Relaxed structures from a DFT study of La in place of Zr paired with a vacancy of O at the 180° domain wall on (010) in polar orthorhombic (Pca21) ZrO2

They can include metastable forms and reference structures, such as a clean host or a free molecule. Learned potentials proposed many of the starting structures, and made any amorphous part.

The defect with the wall at one place (LaO111Zr55, charge +1), relaxed in r2SCAN+rVV10:
167
Lattice="5.0826 5.2714 0 -5.0826 5.2714 0 0.0007 0.0002 35.3542" pbc="T T T"
O -1.27 1.369 0.244
O -3.812 6.523 0.244
O 1.271 6.524 0.244
O -1.27 6.641 0.243
Zr 0.03 2.805 1.177
Zr -2.511 5.088 1.177
Zr 2.571 5.088 1.177
Zr 0.03 8.077 1.177
O -3.155 3.299 2.143
O 1.927 3.298 2.142
O -0.614 4.596 2.142
O -0.614 9.867 2.143
O -0.603 1.96 2.923
O -3.144 5.934 2.923
O 1.938 5.934 2.923
O -0.603 7.232 2.923
Zr 0.048 0.166 3.874
Zr 0.048 5.437 3.874
Zr -2.494 7.729 3.874
Zr 2.589 7.729 3.874
O -1.226 3.874 4.842
O -3.768 4.021 4.842
O 1.315 4.021 4.842
O -1.226 9.146 4.842
O 1.322 1.387 5.264
O -1.22 6.508 5.264
O 3.863 6.508 5.263
O 1.322 6.659 5.263
Zr 0.045 2.8 6.205
Zr -2.496 5.096 6.205
Zr 2.587 5.095 6.205
Zr 0.045 8.072 6.205
O -3.15 3.305 7.183
O 1.932 3.304 7.183
O -0.609 4.592 7.183
O -0.609 9.863 7.184
O -0.61 1.965 7.963
O -3.151 5.932 7.964
O 1.932 5.932 7.963
O -0.61 7.237 7.963
Zr 0.03 0.173 8.902
Zr 0.031 5.444 8.901
Zr -2.511 7.724 8.902
Zr 2.572 7.725 8.902
O 1.274 3.894 9.861
O -1.268 4.004 9.861
O 3.814 4.004 9.863
O 1.273 9.165 9.862
O 1.3 1.375 10.31
O -1.24 6.523 10.309
O 3.842 6.522 10.31
O 1.3 6.648 10.309
Zr -0.006 2.808 11.216
Zr -2.545 5.092 11.215
Zr 2.534 5.092 11.217
Zr -0.006 8.078 11.214
O -1.898 3.308 12.213
O 3.186 3.311 12.217
O 0.639 4.593 12.21
O 0.649 9.858 12.217
O 0.612 1.963 12.985
O -1.932 5.936 12.982
O 3.151 5.941 12.985
O 0.611 7.235 12.985
Zr -0.05 0.168 13.907
Zr -0.053 5.437 13.914
Zr -2.592 7.733 13.914
Zr 2.483 7.738 13.911
O 1.23 3.87 14.911
O -1.317 4.032 14.921
O 3.774 4.04 14.921
O 1.218 9.139 14.943
O -1.339 1.406 15.317
O -3.883 6.486 15.331
O 1.201 6.498 15.328
O -1.334 6.681 15.315
Zr -0.054 2.786 16.246
Zr 2.502 5.116 16.244
Zr -2.59 5.096 16.267
Zr -0.054 8.068 16.258
O -1.877 3.333 17.299
O 3.193 3.356 17.276
O 0.682 4.55 17.269
O 0.704 9.798 17.396
O 0.612 1.929 17.995
O -1.891 5.985 17.961
O 3.149 5.988 18.015
O 0.621 7.232 18.01
Zr -0.053 5.41 18.895
Zr -2.659 7.756 18.91
Zr -0.113 0.163 19.004
Zr 2.437 7.754 18.976
O -1.362 4.063 19.907
O 1.172 3.823 19.983
O 3.716 4.012 19.963
O 1.157 6.464 20.306
O -1.375 6.665 20.281
O 1.16 9.146 20.344
O -1.378 1.443 20.367
O -3.909 6.433 20.381
Zr 2.423 5.122 21.322
Zr -2.453 5.165 21.259
Zr -0.175 7.909 21.321
Zr -0.102 2.831 21.366
O 0.578 4.682 22.293
O -1.914 3.475 22.384
O 3.396 3.559 22.46
O 0.789 2.016 22.93
O -1.847 6.091 22.972
O 3.005 6.115 22.96
O 0.622 7.495 23.092
La 5.02 5.295 23.93
Zr -0.035 5.448 24.111
Zr -2.564 7.762 24.149
Zr 2.525 7.768 24.134
O 1.191 3.883 25.01
O -1.307 4.08 25.049
O 3.69 3.958 25.187
O 1.287 9.055 25.2
O 1.24 6.477 25.414
O -1.274 6.652 25.433
O -1.316 1.412 25.453
O -3.775 6.581 25.492
Zr -0.019 2.783 26.46
Zr -2.577 5.112 26.486
Zr 2.493 5.109 26.497
Zr -0.04 8.045 26.511
O 0.67 4.57 27.43
O -1.85 3.332 27.451
O -1.867 8.601 27.505
O 0.664 9.851 27.46
O 0.674 1.935 28.171
O -1.841 5.974 28.162
O 3.226 5.97 28.165
O 0.71 7.181 28.161
Zr -0.02 0.159 29.181
Zr -0.015 5.423 29.18
Zr -2.565 7.734 29.193
Zr 2.538 7.744 29.173
O 1.239 3.863 30.134
O -1.297 4.037 30.137
O 3.785 4.039 30.148
O 1.244 9.128 30.131
O -1.294 1.398 30.538
O -3.836 6.497 30.545
O 1.25 6.501 30.535
O -1.288 6.66 30.538
Zr -0.026 2.798 31.524
Zr -2.566 5.093 31.522
Zr 2.516 5.099 31.522
Zr -0.022 8.07 31.518
O -1.908 3.299 32.475
O 3.172 3.298 32.474
O 0.632 4.593 32.474
O 0.636 9.862 32.476
O 0.646 1.956 33.249
O -1.895 5.936 33.249
O 3.191 5.937 33.248
O 0.649 7.226 33.247
Zr 0 0.168 34.218
Zr -0.001 5.441 34.217
Zr -2.542 7.725 34.217
Zr 2.54 7.724 34.218
O -1.243 3.888 35.151
O -3.784 4.004 35.151
O 1.299 4.005 35.15
O -1.243 9.16 35.151

The defect with the wall at one place (LaO111Zr55, charge +1), relaxed in r2SCAN+rVV10:
167
Lattice="5.0826 5.2714 0 -5.0826 5.2714 0 0.0007 0.0002 35.3542" pbc="T T T"
O -1.241 1.374 0.218
O -3.783 6.521 0.218
O 1.3 6.522 0.217
O -1.241 6.646 0.217
Zr 0.064 2.806 1.124
Zr -2.475 5.091 1.125
Zr 2.604 5.09 1.123
Zr 0.065 8.076 1.123
O -3.128 3.31 2.126
O 1.957 3.307 2.122
O -0.581 4.592 2.118
O -0.59 9.856 2.125
O -0.554 1.961 2.893
O -3.092 5.94 2.893
O 1.991 5.934 2.89
O -0.552 7.233 2.893
Zr 0.109 0.166 3.816
Zr 0.112 5.436 3.822
Zr -2.424 7.736 3.819
Zr 2.65 7.731 3.822
O -1.171 3.868 4.82
O -3.715 4.039 4.83
O 1.376 4.03 4.829
O -1.159 9.137 4.851
O -1.141 1.212 5.239
O -1.142 6.496 5.236
O -3.684 6.676 5.226
O 1.393 6.679 5.224
Zr 0.113 2.784 6.154
Zr -2.443 5.114 6.152
Zr 2.649 5.094 6.175
Zr 0.113 8.066 6.167
O 1.935 3.331 7.208
O -3.135 3.354 7.185
O -0.624 4.547 7.178
O -0.645 9.795 7.305
O -0.553 1.926 7.903
O -3.091 5.987 7.923
O 1.95 5.983 7.869
O -0.562 7.227 7.917
Zr -2.363 2.482 8.818
Zr 0.114 5.407 8.804
Zr -4.909 5.432 8.912
Zr -2.377 7.752 8.884
O 1.423 4.061 9.815
O -1.11 3.82 9.89
O -3.655 4.01 9.872
O -1.096 6.462 10.214
O 1.436 6.663 10.19
O -1.113 1.159 10.29
O -3.643 6.713 10.275
O -1.099 9.143 10.251
Zr -2.361 5.12 11.23
Zr 2.514 5.162 11.168
Zr 0.236 7.908 11.229
Zr 0.162 2.829 11.274
O -0.515 4.68 12.201
O 1.977 3.472 12.292
O -3.333 3.555 12.367
O -0.727 2.013 12.838
O -2.941 6.112 12.869
O 1.911 6.088 12.881
O -0.558 7.492 13
La -4.957 5.293 13.839
Zr 0.097 5.447 14.019
Zr -2.462 7.766 14.043
Zr 2.627 7.759 14.058
O -1.128 3.882 14.918
O 1.371 4.079 14.957
O -3.627 3.957 15.095
O -1.224 9.053 15.107
O -1.177 6.476 15.322
O 1.337 6.651 15.341
O -1.244 1.307 15.399
O -3.704 6.682 15.361
Zr 0.083 2.781 16.368
Zr -2.43 5.107 16.405
Zr 2.64 5.11 16.394
Zr 0.103 8.044 16.419
O -0.607 4.568 17.338
O -3.153 3.329 17.413
O 1.912 3.331 17.359
O -0.602 9.849 17.368
O -0.612 1.934 18.078
O -3.165 5.969 18.072
O 1.903 5.973 18.069
O -0.648 7.179 18.068
Zr 0.083 0.157 19.088
Zr 0.078 5.422 19.087
Zr -2.475 7.742 19.081
Zr 2.628 7.733 19.101
O -1.175 3.861 20.041
O 1.361 4.036 20.045
O -1.18 9.127 20.039
O -3.721 4.038 20.056
O -1.186 6.499 20.443
O -3.725 6.669 20.445
O 1.352 6.658 20.446
O 3.9 6.496 20.453
Zr 0.09 2.797 21.431
Zr -2.452 5.097 21.429
Zr 2.63 5.092 21.429
Zr 0.086 8.069 21.425
O -3.109 3.296 22.382
O 1.971 3.298 22.383
O -0.569 4.591 22.382
O -0.572 9.86 22.384
O -0.583 1.955 23.157
O -3.127 5.936 23.155
O 1.958 5.935 23.156
O -0.585 7.225 23.154
Zr 0.064 0.167 24.125
Zr 0.065 5.44 24.124
Zr -2.477 7.723 24.125
Zr 2.605 7.723 24.124
O 1.306 3.887 25.059
O -1.235 4.004 25.058
O 3.847 4.003 25.059
O 1.306 9.159 25.058
O -1.209 6.523 25.505
O 3.874 6.522 25.506
O -3.75 6.64 25.505
O 1.332 6.64 25.505
Zr 0.032 2.804 26.439
Zr -2.508 5.087 26.439
Zr 2.574 5.087 26.439
Zr 0.033 8.076 26.439
O -1.865 3.298 27.404
O -4.406 4.594 27.405
O 0.676 4.594 27.404
O -1.865 8.569 27.405
O 0.665 1.959 28.184
O -1.876 5.934 28.184
O 3.206 5.933 28.184
O 0.665 7.23 28.184
Zr 0.014 0.165 29.136
Zr 0.014 5.436 29.136
Zr -2.528 7.728 29.136
Zr 2.555 7.728 29.136
O 1.287 3.873 30.104
O -1.254 4.02 30.104
O 3.828 4.021 30.104
O 1.287 9.144 30.104
O -1.261 1.387 30.525
O -3.802 6.507 30.525
O 1.28 6.507 30.525
O -1.261 6.658 30.525
Zr 0.015 2.799 31.467
Zr -2.526 5.094 31.467
Zr 2.557 5.095 31.467
Zr 0.015 8.071 31.467
O -1.871 3.303 32.445
O -4.412 4.59 32.446
O 0.67 4.591 32.445
O -1.871 8.575 32.446
O 0.67 1.964 33.225
O -1.871 5.931 33.225
O 3.212 5.931 33.225
O 0.67 7.235 33.225
Zr 0.03 0.172 34.165
Zr 0.029 5.443 34.164
Zr -2.512 7.723 34.164
Zr 2.571 7.723 34.164
O -1.214 3.892 35.123
O -3.755 4.003 35.126
O 1.327 4.002 35.123
O -1.213 9.164 35.124

The defect with the wall at one place (LaO111Zr55, charge +1), relaxed in r2SCAN+rVV10:
167
Lattice="5.0826 5.2714 0 -5.0826 5.2714 0 0.0007 0.0002 35.3542" pbc="T T T"
O -1.288 1.374 0.232
O -3.829 6.524 0.232
O 1.253 6.524 0.232
O -1.288 6.645 0.232
Zr 0.014 2.807 1.152
Zr -2.528 5.091 1.153
Zr 2.555 5.091 1.152
Zr 0.014 8.079 1.152
O -3.173 3.303 2.131
O 1.91 3.303 2.131
O -0.632 4.595 2.132
O -0.631 9.867 2.131
O -0.614 1.964 2.912
O -3.155 5.934 2.912
O 1.927 5.934 2.912
O -0.614 7.236 2.911
Zr 0.036 0.169 3.85
Zr 0.037 5.44 3.849
Zr -2.505 7.731 3.849
Zr 2.578 7.73 3.85
O -1.242 3.877 4.832
O -3.782 4.022 4.832
O 1.299 4.023 4.831
O -1.242 9.149 4.83
O 1.314 1.391 5.252
O -1.228 6.508 5.251
O 3.855 6.509 5.253
O 1.314 6.663 5.254
Zr 0.035 2.802 6.182
Zr -2.507 5.099 6.18
Zr 2.574 5.098 6.183
Zr 0.031 8.073 6.18
O -3.17 3.314 7.18
O 1.922 3.308 7.172
O -0.623 4.591 7.174
O -0.623 9.864 7.17
O -0.62 1.97 7.952
O -3.159 5.933 7.952
O 1.926 5.934 7.955
O -0.616 7.24 7.951
Zr 0.026 0.176 8.872
Zr 0.023 5.445 8.88
Zr -2.517 7.723 8.883
Zr 2.56 7.73 8.881
O 1.27 3.894 9.845
O -1.275 4.001 9.853
O 3.814 4.009 9.851
O 1.258 9.172 9.872
O 1.293 1.369 10.303
O -1.243 6.522 10.295
O 3.838 6.521 10.294
O 1.294 6.653 10.303
Zr -0.02 2.793 11.189
Zr -2.553 5.086 11.206
Zr 2.535 5.1 11.186
Zr -0.015 8.081 11.2
O -1.896 3.306 12.213
O 3.176 3.326 12.192
O 0.662 4.579 12.182
O 0.68 9.824 12.303
O -1.917 5.958 12.937
O 0.591 1.949 12.968
O 3.131 5.964 12.983
O 0.6 7.255 12.982
Zr -0.041 5.414 13.841
Zr -2.645 7.745 13.857
Zr 2.452 7.74 13.919
Zr -0.098 0.165 13.95
O -1.346 4.046 14.838
O 1.188 3.832 14.915
O 3.731 3.999 14.895
O -1.354 6.654 15.232
O -1.361 1.426 15.32
O -3.89 6.439 15.336
O 1.175 6.47 15.254
O 1.172 9.156 15.269
Zr -2.435 5.153 16.198
Zr -0.085 2.829 16.3
Zr 2.433 5.116 16.262
Zr -0.157 7.913 16.253
O 0.569 4.688 17.221
O -1.913 3.458 17.313
O 3.396 3.546 17.389
O 0.778 2.028 17.883
O -1.869 6.072 17.924
O 2.99 6.098 17.913
O 0.616 7.497 18.033
La 5.025 5.296 18.869
Zr -0.032 5.447 19.049
Zr -2.562 7.76 19.089
Zr 2.527 7.765 19.073
O 1.196 3.886 19.948
O -1.303 4.077 19.986
O 3.695 3.957 20.123
O 1.292 9.055 20.137
O -1.313 1.412 20.393
O 1.242 6.478 20.354
O -3.772 6.582 20.433
O -1.27 6.651 20.371
Zr -0.016 2.783 21.398
Zr -2.573 5.112 21.424
Zr 2.497 5.109 21.434
Zr -0.037 8.045 21.449
O -1.845 3.334 22.391
O -4.413 4.578 22.4
O 0.675 4.57 22.37
O -1.862 8.604 22.445
O 0.676 1.936 23.108
O -1.838 5.976 23.098
O 3.229 5.972 23.102
O 0.713 7.181 23.098
Zr -0.022 0.158 24.118
Zr -0.016 5.422 24.118
Zr -2.566 7.737 24.131
Zr 2.537 7.746 24.111
O 1.237 3.859 25.08
O -1.3 4.043 25.083
O 3.782 4.045 25.094
O 1.242 9.124 25.077
O -1.295 1.407 25.473
O -3.838 6.49 25.48
O 1.249 6.494 25.47
O -1.289 6.668 25.473
Zr -0.024 2.795 26.467
Zr -2.565 5.098 26.465
Zr 2.517 5.104 26.465
Zr -0.021 8.067 26.461
O -1.877 3.319 27.441
O 0.663 4.575 27.44
O -1.879 8.589 27.44
O 0.666 9.844 27.442
O 0.668 1.936 28.168
O -1.873 5.958 28.168
O 3.212 5.959 28.167
O 0.67 7.206 28.166
Zr -0.02 0.159 29.159
Zr -0.022 5.432 29.159
Zr -2.562 7.736 29.158
Zr 2.52 7.735 29.16
O 1.242 3.865 30.123
O -1.299 4.031 30.123
O 3.784 4.031 30.123
O 1.242 9.135 30.124
O -1.3 1.392 30.532
O -3.841 6.503 30.532
O 1.242 6.504 30.531
O -1.3 6.664 30.531
Zr -0.029 2.8 31.495
Zr -2.571 5.096 31.496
Zr 2.512 5.096 31.496
Zr -0.03 8.072 31.496
O -1.916 3.302 32.462
O 3.166 3.302 32.462
O 0.625 4.594 32.462
O 0.625 9.865 32.462
O 0.63 1.961 33.238
O -1.911 5.936 33.238
O 3.172 5.936 33.238
O 0.631 7.232 33.238
Zr -0.016 0.172 34.192
Zr -0.016 5.443 34.192
Zr -2.558 7.726 34.192
Zr 2.525 7.726 34.192
O -1.26 3.893 35.139
O -3.802 4.005 35.139
O 1.281 4.005 35.139
O -1.261 9.164 35.139

The defect with the wall at one place (LaO111Zr55, charge +1), relaxed in r2SCAN+rVV10:
167
Lattice="5.0826 5.2714 0 -5.0826 5.2714 0 0.0007 0.0002 35.3542" pbc="T T T"
O -1.294 1.368 0.23
O -3.834 6.519 0.229
O 1.248 6.519 0.229
O -1.294 6.639 0.23
Zr 0.008 2.8 1.149
Zr -2.534 5.085 1.148
Zr 2.549 5.085 1.148
Zr 0.008 8.071 1.149
O 1.901 3.296 2.13
O -0.642 4.585 2.131
O 1.901 8.568 2.131
O -0.641 9.857 2.13
O -0.622 1.954 2.907
O -3.164 5.925 2.907
O 1.919 5.925 2.907
O -0.622 7.226 2.907
Zr 0.031 0.157 3.845
Zr 0.031 5.428 3.845
Zr -2.511 7.721 3.844
Zr 2.572 7.72 3.844
O -1.249 3.858 4.838
O -3.789 4.014 4.836
O 1.291 4.016 4.834
O -1.249 9.132 4.834
O 1.307 1.385 5.245
O -1.234 6.487 5.244
O 3.848 6.488 5.245
O 1.308 6.659 5.247
Zr 0.022 2.782 6.182
Zr -2.518 5.088 6.178
Zr 2.562 5.089 6.182
Zr 0.019 8.055 6.179
O 1.877 3.31 7.19
O -0.672 4.553 7.202
O 1.862 8.591 7.208
O -0.671 9.827 7.198
O -0.649 1.927 7.929
O -3.193 5.935 7.926
O 1.887 5.934 7.932
O -0.651 7.202 7.924
Zr 0.04 0.142 8.872
Zr 0.026 5.42 8.88
Zr -2.509 7.716 8.869
Zr 2.568 7.718 8.877
O -1.259 3.841 9.886
O -3.78 4.021 9.922
O 1.287 4.008 9.869
O -1.245 9.119 9.879
O 1.32 1.382 10.287
O -1.234 6.475 10.279
O 3.862 6.476 10.281
O 1.318 6.668 10.301
Zr 0.027 2.769 11.197
Zr -2.519 5.1 11.237
Zr 2.581 5.078 11.202
Zr 0.014 8.064 11.232
O 1.856 3.301 12.213
O -0.662 4.536 12.205
O -0.668 9.836 12.254
O 1.807 8.623 12.37
O -0.68 7.181 12.933
O -0.645 1.908 12.998
O -3.202 5.897 13.016
O 1.919 5.918 12.954
Zr 0.055 5.422 13.845
Zr -2.554 7.741 13.903
Zr 2.64 7.681 13.912
Zr 0.035 0.129 13.984
O -1.332 3.994 14.83
O 1.229 3.921 14.889
O 3.765 3.934 14.868
O -1.2 6.495 15.252
O 1.317 6.722 15.255
O 1.351 1.429 15.355
O 3.884 6.48 15.392
O 1.086 9.393 15.499
Zr -2.372 5.148 16.249
Zr -0.012 2.85 16.29
Zr 2.467 5.123 16.264
Zr -0.133 7.925 16.273
O 0.531 4.756 17.168
O -1.883 3.415 17.304
O 3.353 3.537 17.369
O 0.749 2.078 17.931
O -1.903 6.061 17.981
O 2.91 6.061 17.973
O 0.581 7.526 18.076
La 5.033 5.314 18.855
Zr -0.007 5.472 19.059
Zr -2.555 7.775 19.111
Zr 2.539 7.78 19.081
O 1.214 3.918 19.95
O -1.282 4.092 19.987
O 3.714 3.97 20.12
O 1.308 9.085 20.132
O -1.3 1.425 20.397
O 1.252 6.507 20.379
O -3.763 6.603 20.444
O -1.254 6.66 20.387
Zr -0.007 2.802 21.402
Zr -2.558 5.128 21.422
Zr 2.513 5.126 21.434
Zr -0.019 8.066 21.451
O -1.84 3.346 22.39
O -4.404 4.595 22.4
O 0.684 4.586 22.371
O -1.857 8.615 22.44
O 0.677 1.952 23.114
O -1.837 5.985 23.106
O 3.234 5.984 23.106
O 0.712 7.2 23.108
Zr -0.014 0.171 24.119
Zr -0.009 5.435 24.118
Zr -2.558 7.748 24.129
Zr 2.543 7.758 24.113
O 1.244 3.87 25.08
O -1.292 4.051 25.083
O 3.79 4.054 25.093
O 1.249 9.136 25.078
O -1.289 1.415 25.475
O -3.831 6.502 25.482
O 1.256 6.505 25.473
O -1.283 6.677 25.476
Zr -0.018 2.804 26.466
Zr -2.559 5.106 26.463
Zr 2.523 5.111 26.463
Zr -0.015 8.075 26.461
O -1.874 3.325 27.44
O -4.413 4.581 27.441
O 0.667 4.583 27.44
O -1.876 8.595 27.44
O 0.669 1.942 28.169
O -1.872 5.963 28.169
O 3.214 5.964 28.168
O 0.671 7.213 28.167
Zr -0.019 0.163 29.157
Zr -0.02 5.436 29.157
Zr -2.56 7.74 29.156
Zr 2.522 7.739 29.157
O 1.244 3.867 30.122
O -1.297 4.033 30.122
O 3.786 4.033 30.122
O 1.244 9.138 30.122
O -1.3 1.394 30.531
O -3.84 6.506 30.531
O 1.243 6.506 30.531
O -1.299 6.665 30.531
Zr -0.029 2.801 31.492
Zr -2.571 5.096 31.492
Zr 2.512 5.096 31.492
Zr -0.029 8.072 31.493
O -1.918 3.301 32.459
O 3.164 3.301 32.459
O 0.624 4.593 32.46
O 0.624 9.865 32.46
O 0.626 1.959 33.236
O -1.914 5.933 33.236
O 3.168 5.933 33.236
O 0.626 7.231 33.237
Zr -0.02 0.168 34.189
Zr -0.02 5.439 34.189
Zr -2.562 7.722 34.187
Zr 2.521 7.722 34.187
O -1.265 3.888 35.136
O -3.807 4 35.137
O 1.276 4 35.137
O -1.265 9.159 35.136

The defect with the wall at one place (LaO111Zr55, charge +1), relaxed in r2SCAN+rVV10:
167
Lattice="5.0826 5.2714 0 -5.0826 5.2714 0 0.0007 0.0002 35.3542" pbc="T T T"
O -1.238 1.374 0.228
O -3.779 6.525 0.228
O 1.303 6.525 0.228
O -1.238 6.646 0.228
Zr 0.065 2.807 1.148
Zr -2.476 5.091 1.148
Zr 2.606 5.091 1.148
Zr 0.065 8.079 1.148
O -3.123 3.305 2.13
O 1.959 3.304 2.129
O -0.582 4.594 2.129
O -0.582 9.865 2.13
O -0.56 1.962 2.905
O -3.101 5.936 2.905
O 1.981 5.936 2.905
O -0.56 7.233 2.905
Zr 0.096 0.166 3.845
Zr 0.096 5.438 3.844
Zr -2.445 7.731 3.844
Zr 2.638 7.732 3.844
O -1.181 3.87 4.834
O -3.722 4.028 4.837
O 1.36 4.027 4.834
O -1.18 9.141 4.835
O -1.166 1.227 5.245
O -1.166 6.5 5.243
O -3.708 6.67 5.244
O 1.375 6.67 5.243
Zr 0.091 2.796 6.181
Zr -2.448 5.102 6.182
Zr 2.631 5.101 6.179
Zr 0.092 8.067 6.18
O -3.144 3.332 7.204
O 1.941 3.328 7.2
O -0.597 4.571 7.197
O -0.607 9.835 7.204
O -0.579 1.944 7.926
O -3.118 5.957 7.925
O 1.965 5.952 7.923
O -0.577 7.216 7.926
Zr 0.109 0.162 8.87
Zr 0.112 5.431 8.877
Zr -2.424 7.741 8.873
Zr 2.651 7.736 8.876
O -1.17 3.86 9.883
O -3.714 4.045 9.892
O 1.376 4.035 9.891
O -1.158 9.131 9.912
O -1.138 1.208 10.293
O -1.14 6.491 10.288
O -3.682 6.679 10.278
O 1.396 6.683 10.276
Zr 0.114 2.78 11.215
Zr -2.442 5.115 11.212
Zr 2.65 5.093 11.233
Zr 0.114 8.064 11.225
O -3.135 3.351 12.242
O -0.623 4.548 12.233
O 1.939 3.326 12.26
O -0.645 9.797 12.361
O 1.943 5.98 12.928
O -0.558 1.926 12.967
O -3.099 5.982 12.984
O -0.571 7.228 12.973
Zr -2.377 2.479 13.877
Zr 0.102 5.41 13.861
Zr -2.39 7.746 13.941
Zr -4.924 5.43 13.975
O -1.127 3.824 14.942
O -3.669 4.001 14.926
O 1.409 4.051 14.858
O -1.111 6.47 15.271
O -3.657 6.698 15.342
O 1.419 6.659 15.251
O -1.107 9.149 15.302
O 3.955 6.433 15.361
Zr 2.494 5.15 16.221
Zr 0.148 2.83 16.326
Zr -2.368 5.115 16.281
Zr 0.221 7.909 16.287
O -0.495 4.696 17.227
O 1.984 3.447 17.313
O -3.339 3.557 17.416
O -0.718 2.043 17.918
O -2.905 6.097 17.946
O 1.908 6.066 17.945
O -0.551 7.504 18.081
La -4.955 5.299 18.885
Zr 0.029 5.457 19.076
Zr 2.586 7.719 19.113
Zr -2.494 7.779 19.095
O 1.238 3.913 19.959
O -1.267 4.043 19.961
O 3.759 3.965 20.089
O 1.353 9.039 20.16
O -1.226 6.542 20.408
O -3.738 6.647 20.426
O 1.287 6.571 20.397
O -1.282 1.34 20.452
Zr 0.015 2.794 21.399
Zr -2.52 5.095 21.434
Zr 2.553 5.111 21.43
Zr -0.002 8.046 21.453
O -1.824 3.334 22.391
O -4.405 4.596 22.384
O 0.685 4.593 22.358
O -1.856 8.593 22.415
O 0.691 1.949 23.115
O -1.831 5.967 23.121
O 3.23 5.959 23.133
O 0.715 7.207 23.126
Zr 0.011 0.165 24.119
Zr 0.019 5.427 24.12
Zr -2.533 7.739 24.131
Zr 2.568 7.744 24.123
O 1.274 3.867 25.076
O -1.263 4.041 25.082
O 3.819 4.04 25.086
O 1.279 9.135 25.075
O -1.256 1.406 25.482
O -3.8 6.5 25.479
O 1.286 6.501 25.478
O -1.253 6.669 25.478
Zr 0.015 2.8 26.467
Zr -2.527 5.103 26.463
Zr 2.557 5.105 26.464
Zr 0.016 8.07 26.46
O -1.841 3.322 27.438
O -4.382 4.579 27.437
O 0.701 4.58 27.438
O -1.843 8.591 27.437
O 0.705 1.941 28.169
O -1.837 5.959 28.169
O 3.248 5.96 28.168
O 0.705 7.213 28.168
Zr 0.02 0.163 29.157
Zr 0.019 5.436 29.157
Zr -2.521 7.738 29.157
Zr 2.56 7.737 29.158
O 1.285 3.868 30.12
O -1.256 4.033 30.12
O 3.826 4.033 30.12
O 1.285 9.139 30.121
O -1.257 1.394 30.53
O -3.798 6.506 30.53
O 1.284 6.506 30.53
O -1.257 6.666 30.53
Zr 0.015 2.802 31.492
Zr -2.527 5.098 31.493
Zr 2.556 5.098 31.493
Zr 0.014 8.074 31.493
O -1.871 3.304 32.459
O -4.412 4.595 32.459
O 0.67 4.595 32.459
O -1.871 8.576 32.459
O 0.677 1.963 33.235
O -1.864 5.937 33.235
O 3.219 5.937 33.235
O 0.677 7.234 33.235
Zr 0.033 0.173 34.189
Zr 0.032 5.444 34.189
Zr -2.509 7.727 34.189
Zr 2.574 7.726 34.189
O -1.21 3.893 35.135
O -3.752 4.006 35.135
O 1.331 4.006 35.135
O -1.21 9.165 35.135
